Relaxed structures: Imma Zn2SnO4(001) [spinel (100)] on P-4m2 InGaP2(100) [zincblende (110)]

2 cells of Zn2SnO4(001) on 3 of InGaP2(100), with [100] along [001]; the film is strained by −4.2% and −4.6% in the plane and +5.3% along its normal. The learned potential PET-MAD placed the film on the substrate, for up to three pairs of terminations. DFT then relaxed up to 6 Å on each side of the interface, with the rest of the substrate held and the rest of the film rigid, and the same atoms of each slab alone.

The interface (18 Ga, 18 In, 96 O, 36 P, 24 Sn and 48 Zn atoms), relaxed in r2SCAN+rVV10:
240
Lattice="0 5.7092 0 -11.954 0 0 0 0 64" pbc="T T F"
P -7.974 1.449 7.068
P -3.989 1.449 7.068
P -0.005 1.449 7.068
Ga -9.965 2.497 7.762
Ga -5.981 2.497 7.762
Ga -1.996 2.497 7.762
In -11.952 0.016 9.205
In -7.968 0.016 9.205
In -3.983 0.016 9.205
P -9.962 4.179 9.38
P -5.977 4.179 9.38
P -1.992 4.179 9.38
P -11.952 1.523 11.289
P -7.968 1.523 11.289
P -3.983 1.523 11.289
Ga -9.959 2.837 11.353
Ga -5.975 2.837 11.353
Ga -1.99 2.837 11.353
In -7.969 0 13.312
In -3.985 0 13.312
In 0 0 13.312
P -9.962 4.161 13.312
P -5.977 4.161 13.312
P -1.992 4.161 13.312
P -7.969 1.548 15.304
P -3.985 1.548 15.304
P 0 1.548 15.304
Ga -9.962 2.855 15.304
Ga -5.977 2.855 15.304
Ga -1.992 2.855 15.304
In -7.969 0 17.296
In -3.985 0 17.296
In 0 0 17.296
P -9.962 4.161 17.296
P -5.977 4.161 17.296
P -1.992 4.161 17.296
P -7.969 1.548 19.288
P -3.985 1.548 19.288
P 0 1.548 19.288
Ga -9.962 2.855 19.288
Ga -5.977 2.855 19.288
Ga -1.992 2.855 19.288
In -7.969 0 21.281
In -3.985 0 21.281
In 0 0 21.281
P -9.962 4.161 21.281
P -5.977 4.161 21.281
P -1.992 4.161 21.281
P -7.969 1.548 23.273
P -3.985 1.548 23.273
P 0 1.548 23.273
Ga -9.962 2.855 23.273
Ga -5.977 2.855 23.273
Ga -1.992 2.855 23.273
P -9.982 4.178 25.22
P -5.965 4.204 25.199
In -3.965 0.032 25.308
In -0.021 0.037 25.329
P -1.992 4.163 25.253
In -7.976 5.708 25.272
Ga -9.938 2.823 27.143
Ga -5.985 2.925 27.154
P -7.933 1.57 27.255
P -4.024 1.599 27.314
Ga -2.038 2.913 27.266
P -0.021 1.592 27.373
P -9.88 4.182 29.016
P -5.985 4.022 29.199
P -2.047 4.283 29.168
In -7.893 5.696 29.219
In -4.109 0.065 29.332
In -11.833 5.708 29.362
Zn -9.304 3.385 31.042
Zn -3.139 3.427 31.012
Zn -6.185 2.373 31.1
O -7.689 0.8 31.228
O -10.912 0.65 31.33
O -4.762 0.826 31.271
O -1.727 0.712 31.541
Zn -0.329 2.036 31.85
O -7.631 3.602 31.949
Zn -6.214 5.263 31.894
O -4.772 3.628 31.998
O -10.911 3.502 32.085
Zn -0.374 5.086 32.069
O -1.645 3.524 32.193
Zn -9.261 0.628 32.504
Zn -3.273 0.667 32.68
O -9.232 2.059 33.976
O -6.241 2.088 34.012
Sn -7.73 3.464 33.984
Sn -4.77 3.487 34.033
O -9.233 4.901 33.996
O -6.255 4.94 33.959
O -3.284 2.077 34.13
O -0.273 2.076 34.121
Sn -10.725 3.47 34.104
O -3.275 4.915 34.122
O -0.267 4.899 34.136
Sn -1.777 3.477 34.188
Zn -6.258 0.661 35.362
Zn -0.273 0.646 35.461
O -10.639 3.511 36.143
O -7.8 3.521 36.057
O -4.722 3.523 36.101
O -1.867 3.508 36.205
Zn -9.21 4.968 36.27
Zn -3.305 4.963 36.312
Zn -9.207 2.11 36.384
Zn -3.311 2.089 36.376
O -10.64 0.661 36.579
O -7.8 0.664 36.569
O -4.725 0.66 36.579
O -1.856 0.656 36.585
Zn -6.253 3.494 37.306
Zn -0.276 3.494 37.306
Sn -10.736 0.64 38.624
Sn -7.747 0.638 38.625
Sn -4.759 0.64 38.624
Sn -1.77 0.638 38.625
O -9.239 2.046 38.582
O -3.262 2.046 38.582
O -9.244 4.941 38.583
O -3.267 4.941 38.583
O -6.252 2.046 38.667
O -0.275 2.046 38.667
O -6.254 4.94 38.666
O -0.277 4.94 38.666
Zn -9.24 3.494 39.943
Zn -3.263 3.494 39.943
O -10.797 0.637 40.684
O -7.686 0.635 40.684
O -4.82 0.637 40.684
O -1.709 0.635 40.684
Zn -6.253 2.063 40.907
Zn -0.276 2.063 40.907
Zn -6.252 4.918 40.903
Zn -0.275 4.918 40.903
O -10.796 3.491 41.123
O -7.687 3.49 41.123
O -4.819 3.491 41.123
O -1.71 3.49 41.123
Zn -9.242 0.64 41.864
Zn -3.265 0.64 41.864
O -6.255 2.086 43.141
O -0.278 2.086 43.141
O -6.25 4.901 43.14
O -0.273 4.901 43.14
O -9.242 2.086 43.223
O -3.265 2.086 43.223
Sn -10.736 3.493 43.182
Sn -7.747 3.495 43.181
Sn -4.758 3.493 43.182
Sn -1.77 3.495 43.181
O -9.241 4.901 43.225
O -3.264 4.901 43.225
Zn -6.252 0.639 44.501
Zn -0.275 0.639 44.501
O -10.674 3.49 45.241
O -7.808 3.492 45.241
O -4.697 3.49 45.241
O -1.831 3.492 45.241
Zn -9.241 2.063 45.46
Zn -3.264 2.063 45.46
Zn -9.242 4.918 45.465
Zn -3.264 4.918 45.465
O -10.675 0.635 45.681
O -7.808 0.636 45.68
O -4.698 0.635 45.681
O -1.831 0.636 45.68
Zn -6.253 3.494 46.422
Zn -0.276 3.494 46.422
Sn -10.736 0.64 47.739
Sn -7.747 0.638 47.74
Sn -4.759 0.64 47.739
Sn -1.77 0.638 47.74
O -9.239 2.046 47.697
O -3.262 2.046 47.697
O -9.244 4.941 47.699
O -3.267 4.941 47.699
O -6.252 2.046 47.783
O -0.275 2.046 47.783
O -6.254 4.94 47.781
O -0.277 4.94 47.781
Zn -9.24 3.494 49.058
Zn -3.263 3.494 49.058
O -10.797 0.637 49.799
O -7.686 0.635 49.799
O -4.82 0.637 49.799
O -1.709 0.635 49.799
Zn -6.253 2.063 50.022
Zn -0.276 2.063 50.022
Zn -6.252 4.918 50.018
Zn -0.275 4.918 50.018
O -10.796 3.491 50.238
O -7.687 3.49 50.238
O -4.819 3.491 50.238
O -1.71 3.49 50.238
Zn -9.242 0.64 50.979
Zn -3.265 0.64 50.979
O -6.253 2.09 52.217
O -0.276 2.09 52.217
O -6.251 4.894 52.215
O -0.274 4.894 52.215
O -9.24 2.087 52.345
O -3.263 2.087 52.345
Sn -10.734 3.492 52.297
Sn -7.746 3.494 52.298
Sn -4.757 3.492 52.297
Sn -1.769 3.494 52.298
O -9.24 4.897 52.343
O -3.263 4.897 52.343
Zn -6.251 0.638 53.545
Zn -0.274 0.638 53.545
O -10.699 3.49 54.367
O -7.784 3.491 54.368
O -4.722 3.49 54.367
O -1.807 3.491 54.368
Zn -9.241 2.087 54.582
Zn -3.264 2.087 54.582
Zn -9.241 4.893 54.587
Zn -3.264 4.893 54.587
O -10.674 0.635 54.685
O -7.809 0.636 54.682
O -4.697 0.635 54.685
O -1.832 0.636 54.682
Zn -6.253 3.492 55.626
Zn -0.276 3.492 55.626
Sn -10.735 0.638 56.704
Sn -7.746 0.637 56.701
Sn -4.758 0.638 56.704
Sn -1.769 0.637 56.701
O -9.24 1.983 56.826
O -3.263 1.983 56.826
O -9.242 5.001 56.826
O -3.264 5.001 56.826
O -6.252 1.987 56.948
O -0.275 1.987 56.948
O -6.252 4.998 56.947
O -0.275 4.998 56.947

The strained slab of Imma Zn2SnO4(001) [spinel (100)] alone (96 O, 24 Sn and 48 Zn atoms), relaxed in r2SCAN+rVV10:
168
Lattice="0 5.7092 0 -11.954 0 0 0 0 40.32" pbc="T T F"
Zn -9.347 2.525 7.41
Zn -3.37 4.463 7.41
O -4.583 0.273 7.5
O -7.544 0.601 7.538
O -1.567 0.676 7.538
O -10.56 1.004 7.5
Zn -0.335 2.135 7.743
Zn -6.312 4.851 7.743
Zn -6.084 1.768 7.837
Zn -0.108 5.218 7.836
O -4.919 3.323 7.988
O -7.742 3.382 7.973
O -1.765 3.605 7.973
O -10.896 3.664 7.988
Zn -9.096 0.357 8.662
Zn -3.119 0.919 8.663
O -9.286 2.043 10.044
O -6.214 2.018 10.042
O -0.325 2.145 10.006
Sn -7.745 3.379 10.042
Sn -1.768 3.608 10.043
O -6.302 4.843 10.006
O -3.309 4.945 10.044
O -0.237 4.97 10.042
O -3.239 2.158 10.126
Sn -10.758 3.49 10.073
Sn -4.781 3.498 10.073
O -9.216 4.829 10.126
Zn -6.253 0.572 11.39
Zn -0.276 0.706 11.39
O -7.807 3.431 12.1
O -10.674 3.462 12.117
O -4.697 3.525 12.117
O -1.83 3.557 12.1
Zn -9.246 2.023 12.313
Zn -3.253 2.114 12.349
Zn -3.269 4.964 12.316
Zn -9.231 4.872 12.351
O -10.67 0.615 12.556
O -7.814 0.595 12.557
O -4.693 0.664 12.556
O -1.837 0.682 12.557
Zn -6.257 3.496 13.288
Zn -0.28 3.496 13.288
Sn -10.739 0.641 14.606
Sn -7.751 0.64 14.607
Sn -4.762 0.641 14.606
Sn -1.774 0.64 14.607
O -9.242 2.047 14.564
O -6.256 2.048 14.65
O -3.266 2.047 14.564
O -0.279 2.048 14.65
O -9.247 4.942 14.566
O -6.258 4.942 14.648
O -3.27 4.942 14.566
O -0.281 4.942 14.648
Zn -9.244 3.495 15.925
Zn -3.267 3.495 15.925
O -10.8 0.638 16.666
O -7.689 0.637 16.666
O -4.824 0.638 16.666
O -1.712 0.637 16.666
Zn -6.257 2.064 16.889
Zn -0.28 2.064 16.889
Zn -6.256 4.919 16.885
Zn -0.279 4.919 16.885
O -10.8 3.492 17.105
O -7.69 3.491 17.105
O -4.823 3.492 17.105
O -1.713 3.491 17.105
Zn -9.245 0.641 17.846
Zn -3.268 0.641 17.846
O -6.259 2.088 19.123
O -0.282 2.088 19.123
O -6.254 4.902 19.122
O -0.277 4.902 19.122
O -9.246 2.087 19.206
O -3.269 2.087 19.206
Sn -10.739 3.494 19.165
Sn -7.751 3.496 19.164
Sn -4.762 3.494 19.165
Sn -1.774 3.496 19.164
O -9.244 4.902 19.207
O -3.267 4.902 19.207
Zn -6.256 0.641 20.483
Zn -0.279 0.641 20.483
O -10.678 3.491 21.223
O -7.812 3.493 21.223
O -4.701 3.491 21.223
O -1.835 3.493 21.223
Zn -9.244 2.065 21.442
Zn -3.267 2.065 21.442
Zn -9.245 4.919 21.447
Zn -3.268 4.919 21.447
O -10.679 0.637 21.663
O -7.811 0.637 21.662
O -4.702 0.637 21.663
O -1.834 0.637 21.662
Zn -6.257 3.496 22.404
Zn -0.28 3.496 22.404
Sn -10.739 0.641 23.721
Sn -7.751 0.64 23.722
Sn -4.762 0.641 23.721
Sn -1.774 0.64 23.722
O -9.242 2.047 23.68
O -3.266 2.047 23.68
O -9.247 4.942 23.681
O -3.27 4.942 23.681
O -6.256 2.048 23.765
O -0.279 2.048 23.765
O -6.258 4.942 23.763
O -0.281 4.942 23.763
Zn -9.244 3.495 25.041
Zn -3.267 3.495 25.041
O -10.8 0.638 25.781
O -7.689 0.637 25.781
O -4.824 0.638 25.781
O -1.712 0.637 25.781
Zn -6.257 2.064 26.004
Zn -0.28 2.064 26.004
Zn -6.256 4.919 26
Zn -0.279 4.919 26
O -10.8 3.492 26.22
O -7.69 3.491 26.221
O -4.823 3.492 26.22
O -1.713 3.491 26.221
Zn -9.245 0.641 26.961
Zn -3.268 0.641 26.961
O -6.257 2.091 28.199
O -0.28 2.091 28.199
O -6.254 4.896 28.197
O -0.277 4.896 28.197
O -9.244 2.088 28.327
O -3.267 2.088 28.327
Sn -10.738 3.493 28.28
Sn -7.75 3.495 28.28
Sn -4.761 3.493 28.28
Sn -1.773 3.495 28.28
O -9.244 4.899 28.325
O -3.267 4.899 28.325
Zn -6.255 0.639 29.528
Zn -0.278 0.639 29.528
O -10.703 3.491 30.349
O -7.787 3.492 30.35
O -4.726 3.491 30.349
O -1.81 3.492 30.35
Zn -9.245 2.088 30.565
Zn -3.268 2.088 30.565
Zn -9.245 4.894 30.569
Zn -3.268 4.894 30.569
O -10.677 0.636 30.667
O -7.812 0.637 30.664
O -4.7 0.636 30.667
O -1.835 0.637 30.664
Zn -6.257 3.493 31.608
Zn -0.28 3.493 31.608
Sn -10.739 0.639 32.686
Sn -7.749 0.638 32.683
Sn -4.762 0.639 32.686
Sn -1.772 0.638 32.683
O -9.244 1.984 32.809
O -3.267 1.984 32.809
O -9.245 5.003 32.809
O -3.268 5.003 32.809
O -6.256 1.988 32.931
O -0.279 1.988 32.931
O -6.255 4.999 32.929
O -0.278 4.999 32.929

The interface (18 Ga, 18 In, 96 O, 36 P, 24 Sn and 48 Zn atoms), relaxed in r2SCAN+rVV10:
240
Lattice="0 5.7092 0 -11.954 0 0 0 0 64" pbc="T T F"
P -9.967 3.951 7.169
P -5.983 3.951 7.169
P -1.998 3.951 7.169
In -7.976 5.305 7.735
In -3.991 5.305 7.735
In -0.006 5.305 7.735
P -7.969 1.534 9.308
P -3.984 1.534 9.308
P 0.001 1.534 9.308
Ga -9.96 2.845 9.279
Ga -5.975 2.845 9.279
Ga -1.99 2.845 9.279
P -9.962 4.134 11.308
P -5.978 4.134 11.308
P -1.993 4.134 11.308
In -7.968 5.697 11.34
In -3.984 5.697 11.34
In 0.001 5.697 11.34
P -7.969 1.548 13.309
P -3.985 1.548 13.309
P 0 1.548 13.309
Ga -9.962 2.855 13.309
Ga -5.977 2.855 13.309
Ga -1.992 2.855 13.309
In -7.969 0 15.302
In -3.985 0 15.302
In 0 0 15.302
P -9.962 4.161 15.302
P -5.977 4.161 15.302
P -1.992 4.161 15.302
P -7.969 1.548 17.294
P -3.985 1.548 17.294
P 0 1.548 17.294
Ga -9.962 2.855 17.294
Ga -5.977 2.855 17.294
Ga -1.992 2.855 17.294
In -7.969 0 19.286
In -3.985 0 19.286
In 0 0 19.286
P -9.962 4.161 19.286
P -5.977 4.161 19.286
P -1.992 4.161 19.286
P -7.969 1.548 21.279
P -3.985 1.548 21.279
P 0 1.548 21.279
Ga -9.962 2.855 21.279
Ga -5.977 2.855 21.279
Ga -1.992 2.855 21.279
In -7.969 0 23.271
In -3.985 0 23.271
In 0 0 23.271
P -9.962 4.161 23.271
P -5.977 4.161 23.271
P -1.992 4.161 23.271
P -11.932 1.567 25.227
P -4.003 1.581 25.217
Ga -1.997 2.829 25.245
P -7.97 1.523 25.285
Ga -9.928 2.86 25.295
Ga -6.006 2.872 25.295
In 0.001 5.593 27.088
In -3.969 5.693 27.133
P -2.015 4.138 27.219
P -5.964 4.202 27.302
In -7.948 0.048 27.357
P -9.928 4.137 27.36
P -0.156 1.428 29.024
P -3.968 1.4 29.167
Ga -2.068 2.767 29.16
P -7.908 1.689 29.269
Ga -10.228 2.756 29.325
Ga -5.793 2.871 29.291
Zn -6.73 0.594 30.922
Zn -0.564 0.42 30.963
O -2.164 3.366 31.043
O -10.864 3.365 31.098
O -5.196 3.402 31.127
Zn -3.691 4.71 31.448
Zn -3.695 1.913 31.512
O -8.143 3.374 31.622
O -2.254 0.402 31.846
Zn -9.507 4.698 31.768
O -5.113 0.435 31.926
Zn -9.467 2.008 31.902
O -10.885 0.463 31.971
O -8.198 0.456 32.126
Zn -0.595 3.302 32.332
Zn -6.573 3.357 32.645
O -3.608 1.875 33.818
O -0.633 1.86 33.823
Sn -2.126 0.431 33.882
O -3.621 4.729 33.859
O -0.622 4.722 33.852
Sn -11.089 0.442 33.994
Sn -5.094 0.451 33.967
O -9.6 1.856 34.039
O -9.602 4.753 34.047
Sn -8.091 0.437 34.11
O -6.576 1.868 34.055
O -6.57 4.747 34.099
Zn -3.602 3.296 35.233
Zn -9.588 3.307 35.357
O -2.061 0.442 35.945
O -11.189 0.445 36.041
O -5.127 0.473 36.022
O -7.991 0.467 36.126
Zn -6.555 1.915 36.231
Zn -0.651 1.865 36.247
Zn -0.648 4.715 36.221
Zn -6.548 4.742 36.274
O -11.177 3.295 36.483
O -8.008 3.318 36.492
O -5.122 3.317 36.48
O -2.063 3.294 36.462
Zn -9.584 0.45 37.209
Zn -3.607 0.45 37.209
O -6.598 1.897 38.486
O -0.621 1.897 38.486
Sn -11.078 3.304 38.528
Sn -8.089 3.305 38.527
Sn -5.101 3.304 38.528
Sn -2.112 3.305 38.527
O -6.593 4.711 38.485
O -0.616 4.711 38.485
O -9.585 1.896 38.569
O -3.608 1.896 38.569
O -9.583 4.711 38.57
O -3.606 4.711 38.57
Zn -6.594 0.45 39.846
Zn -0.617 0.45 39.846
O -11.016 3.301 40.587
O -8.151 3.302 40.587
O -5.039 3.301 40.587
O -2.174 3.302 40.587
Zn -9.583 1.874 40.806
Zn -3.606 1.874 40.806
Zn -9.584 4.728 40.81
Zn -3.607 4.728 40.81
O -11.017 0.446 41.026
O -8.15 0.446 41.026
O -5.04 0.446 41.026
O -2.173 0.446 41.026
Zn -6.596 3.305 41.767
Zn -0.619 3.305 41.767
O -9.581 1.856 43.043
O -3.604 1.856 43.043
O -9.586 4.751 43.044
O -3.609 4.751 43.044
Sn -8.089 0.449 43.085
Sn -2.112 0.449 43.085
Sn -11.078 0.451 43.084
Sn -5.101 0.451 43.084
O -6.594 1.857 43.128
O -0.617 1.857 43.128
O -6.596 4.751 43.126
O -0.619 4.751 43.126
Zn -9.583 3.305 44.404
Zn -3.606 3.305 44.404
O -11.139 0.448 45.144
O -8.028 0.446 45.144
O -5.162 0.448 45.144
O -2.051 0.446 45.144
Zn -6.595 1.873 45.367
Zn -0.618 1.873 45.367
Zn -6.594 4.728 45.363
Zn -0.617 4.728 45.363
O -11.139 3.301 45.583
O -8.029 3.3 45.584
O -5.162 3.301 45.583
O -2.052 3.3 45.584
Zn -9.584 0.45 46.325
Zn -3.607 0.45 46.325
O -6.598 1.897 47.602
O -0.621 1.897 47.602
Sn -11.078 3.304 47.643
Sn -8.089 3.305 47.642
Sn -5.101 3.304 47.643
Sn -2.112 3.305 47.642
O -6.593 4.711 47.6
O -0.616 4.711 47.6
O -9.585 1.896 47.684
O -3.608 1.896 47.684
O -9.583 4.711 47.686
O -3.606 4.711 47.686
Zn -6.594 0.45 48.961
Zn -0.617 0.45 48.961
O -11.016 3.301 49.702
O -8.151 3.302 49.702
O -5.039 3.301 49.702
O -2.174 3.302 49.702
Zn -9.583 1.874 49.921
Zn -3.606 1.874 49.921
Zn -9.584 4.728 49.925
Zn -3.607 4.728 49.925
O -11.017 0.446 50.141
O -8.15 0.446 50.141
O -5.04 0.446 50.141
O -2.173 0.446 50.141
Zn -6.596 3.305 50.882
Zn -0.619 3.305 50.882
O -9.581 1.85 52.118
O -3.604 1.85 52.118
O -9.584 4.755 52.12
O -3.607 4.755 52.12
Sn -11.077 0.449 52.201
Sn -8.088 0.448 52.2
Sn -5.1 0.449 52.201
Sn -2.111 0.448 52.2
O -6.594 1.853 52.246
O -0.617 1.853 52.246
O -6.594 4.752 52.248
O -0.617 4.752 52.248
Zn -9.582 3.303 53.449
Zn -3.605 3.303 53.449
O -11.114 0.447 54.271
O -8.053 0.446 54.27
O -5.137 0.447 54.271
O -2.076 0.446 54.27
Zn -6.595 1.849 54.49
Zn -0.618 1.849 54.49
Zn -6.595 4.752 54.485
Zn -0.618 4.752 54.485
O -11.139 3.301 54.585
O -8.027 3.3 54.588
O -5.162 3.301 54.585
O -2.05 3.3 54.588
Zn -9.584 0.448 55.529
Zn -3.607 0.448 55.529
Sn -11.076 3.302 56.604
Sn -8.089 3.303 56.607
Sn -5.099 3.302 56.604
Sn -2.112 3.303 56.607
O -6.595 1.957 56.729
O -0.618 1.957 56.729
O -6.594 4.648 56.729
O -0.617 4.648 56.729
O -9.582 1.954 56.85
O -3.605 1.954 56.85
O -9.583 4.652 56.851
O -3.606 4.652 56.851

The interface (18 Ga, 18 In, 96 O, 36 P, 24 Sn and 48 Zn atoms), relaxed in r2SCAN+rVV10:
240
Lattice="0 5.7092 0 -11.954 0 0 0 0 64" pbc="T T F"
P -7.974 1.449 7.095
P -3.989 1.449 7.095
P -0.005 1.449 7.095
Ga -9.965 2.497 7.79
Ga -5.981 2.497 7.79
Ga -1.996 2.497 7.79
In -11.952 0.016 9.232
In -7.968 0.016 9.232
In -3.983 0.016 9.232
P -9.962 4.179 9.407
P -5.977 4.179 9.407
P -1.992 4.179 9.407
P -11.952 1.523 11.316
P -7.968 1.523 11.316
P -3.983 1.523 11.316
Ga -9.959 2.837 11.381
Ga -5.975 2.837 11.381
Ga -1.99 2.837 11.381
In -7.969 0 13.339
In -3.985 0 13.339
In 0 0 13.339
P -9.962 4.161 13.339
P -5.977 4.161 13.339
P -1.992 4.161 13.339
P -7.969 1.548 15.332
P -3.985 1.548 15.332
P 0 1.548 15.332
Ga -9.962 2.855 15.332
Ga -5.977 2.855 15.332
Ga -1.992 2.855 15.332
In -7.969 0 17.324
In -3.985 0 17.324
In 0 0 17.324
P -9.962 4.161 17.324
P -5.977 4.161 17.324
P -1.992 4.161 17.324
P -7.969 1.548 19.316
P -3.985 1.548 19.316
P 0 1.548 19.316
Ga -9.962 2.855 19.316
Ga -5.977 2.855 19.316
Ga -1.992 2.855 19.316
In -7.969 0 21.308
In -3.985 0 21.308
In 0 0 21.308
P -9.962 4.161 21.308
P -5.977 4.161 21.308
P -1.992 4.161 21.308
P -7.969 1.548 23.301
P -3.985 1.548 23.301
P 0 1.548 23.301
Ga -9.962 2.855 23.301
Ga -5.977 2.855 23.301
Ga -1.992 2.855 23.301
P -9.919 4.209 25.218
P -2.022 4.229 25.192
In -11.943 0 25.318
P -5.99 4.174 25.281
In -7.936 0.077 25.391
In -4.03 0.054 25.363
Ga -9.934 2.855 27.125
Ga -2.015 2.864 27.075
P -0.005 1.626 27.267
Ga -5.966 2.946 27.306
P -3.993 1.588 27.401
P -7.946 1.568 27.483
P -1.955 4.28 28.915
P -10.085 4.294 28.951
In -0.058 0.156 29.345
P -5.938 4.267 29.276
In -3.857 0.119 29.566
In -8.137 0.067 29.686
O -8.988 1.7 31.008
O -3.259 1.733 30.96
O -0.14 1.664 31.051
Sn -10.554 3.15 31.174
Sn -1.691 3.163 31.176
O -6.169 1.571 31.429
Sn -4.737 3.088 31.4
O -0.131 4.549 31.44
O -3.271 4.492 31.581
Sn -7.59 2.991 31.708
O -8.97 4.458 31.65
O -6.185 4.357 32.015
Zn -0.18 0.301 32.741
Zn -6.151 0.299 32.955
O -1.689 2.902 33.242
O -10.597 2.908 33.261
O -4.531 2.868 33.484
Zn -3.155 4.382 33.647
Zn -3.111 1.555 33.733
O -7.78 2.883 33.703
Zn -9.191 4.411 33.711
O -10.61 0.121 33.949
O -1.726 0.113 33.92
Zn -9.236 1.575 33.855
O -7.78 0.143 33.998
O -4.541 0.119 33.995
Zn -0.183 2.967 34.526
Zn -6.077 2.969 34.686
O -3.15 4.395 35.943
Sn -10.661 0.088 36.009
Sn -7.656 0.102 36.015
Sn -4.643 0.105 36.015
Sn -1.666 0.096 35.986
O -9.178 1.501 35.991
O -3.142 1.516 35.961
O -0.183 1.522 35.986
O -9.166 4.402 35.953
O -6.147 4.41 36.044
O -0.187 4.373 35.981
O -6.147 1.507 36.06
Zn -9.144 2.957 37.314
Zn -3.167 2.957 37.314
O -10.701 0.1 38.055
O -7.59 0.099 38.055
O -4.724 0.1 38.055
O -1.613 0.099 38.055
Zn -6.157 1.526 38.278
Zn -0.18 1.526 38.278
Zn -6.156 4.381 38.274
Zn -0.179 4.381 38.274
O -10.7 2.954 38.494
O -7.591 2.953 38.494
O -4.723 2.954 38.494
O -1.613 2.953 38.494
Zn -9.146 0.103 39.235
Zn -3.169 0.103 39.235
O -6.159 1.549 40.512
O -0.182 1.549 40.512
O -6.154 4.364 40.511
O -0.177 4.364 40.511
O -9.146 1.549 40.595
O -3.169 1.549 40.595
Sn -10.64 2.956 40.554
Sn -7.651 2.958 40.553
Sn -4.662 2.956 40.554
Sn -1.674 2.958 40.553
O -9.145 4.364 40.596
O -3.168 4.364 40.596
Zn -6.156 0.103 41.872
Zn -0.179 0.103 41.872
O -10.578 2.953 42.613
O -7.712 2.955 42.612
O -4.601 2.953 42.613
O -1.735 2.955 42.612
Zn -9.145 1.526 42.831
Zn -3.168 1.526 42.831
Zn -9.146 4.381 42.836
Zn -3.169 4.381 42.836
O -10.579 0.098 43.052
O -7.712 0.099 43.052
O -4.602 0.098 43.052
O -1.735 0.099 43.052
Zn -6.157 2.958 43.793
Zn -0.18 2.958 43.793
Sn -10.64 0.103 45.111
Sn -7.651 0.102 45.111
Sn -4.663 0.103 45.111
Sn -1.674 0.102 45.111
O -9.143 1.509 45.069
O -3.166 1.509 45.069
O -9.148 4.404 45.07
O -3.171 4.404 45.07
O -6.156 1.509 45.154
O -0.179 1.509 45.154
O -6.158 4.404 45.152
O -0.181 4.404 45.152
Zn -9.144 2.957 46.429
Zn -3.167 2.957 46.429
O -10.701 0.1 47.17
O -7.59 0.099 47.17
O -4.724 0.1 47.17
O -1.613 0.099 47.17
Zn -6.157 1.526 47.394
Zn -0.18 1.526 47.394
Zn -6.156 4.381 47.389
Zn -0.179 4.381 47.389
O -10.7 2.954 47.609
O -7.591 2.953 47.61
O -4.723 2.954 47.609
O -1.613 2.953 47.61
Zn -9.146 0.103 48.35
Zn -3.169 0.103 48.35
O -6.159 1.549 49.628
O -0.182 1.549 49.628
O -6.154 4.364 49.626
O -0.177 4.364 49.626
O -9.146 1.549 49.71
O -3.169 1.549 49.71
Sn -10.64 2.956 49.669
Sn -7.651 2.958 49.668
Sn -4.662 2.956 49.669
Sn -1.674 2.958 49.668
O -9.145 4.364 49.712
O -3.168 4.364 49.712
Zn -6.156 0.103 50.987
Zn -0.179 0.103 50.987
O -10.578 2.953 51.728
O -7.712 2.955 51.728
O -4.601 2.953 51.728
O -1.735 2.955 51.728
Zn -9.145 1.526 51.947
Zn -3.168 1.526 51.947
Zn -9.146 4.381 51.951
Zn -3.169 4.381 51.951
O -10.579 0.108 52.153
O -7.711 0.09 52.159
O -4.602 0.108 52.153
O -1.734 0.09 52.159
Zn -6.158 2.95 52.892
Zn -0.181 2.95 52.892
Sn -10.656 0.126 54.208
Sn -7.65 0.061 54.222
Sn -4.679 0.126 54.208
Sn -1.673 0.061 54.222
O -9.128 1.501 54.157
O -6.191 1.505 54.236
O -3.151 1.501 54.157
O -0.214 1.505 54.236
O -9.172 4.409 54.224
O -3.195 4.409 54.224
O -6.134 4.393 54.264
O -0.157 4.393 54.264
Zn -9.049 2.716 55.661
Zn -3.072 2.716 55.661
O -7.612 0.021 56.321
O -1.635 0.021 56.321
O -10.773 0.353 56.278
O -4.796 0.353 56.278
Zn -6.104 4.276 56.444
Zn -0.127 4.276 56.444
Zn -6.2 1.587 56.55
Zn -0.223 1.587 56.55
O -7.445 2.929 56.729
O -1.468 2.929 56.729
O -10.367 3.431 56.888
O -4.39 3.431 56.888
Zn -9.232 4.95 56.93
Zn -3.255 4.95 56.93
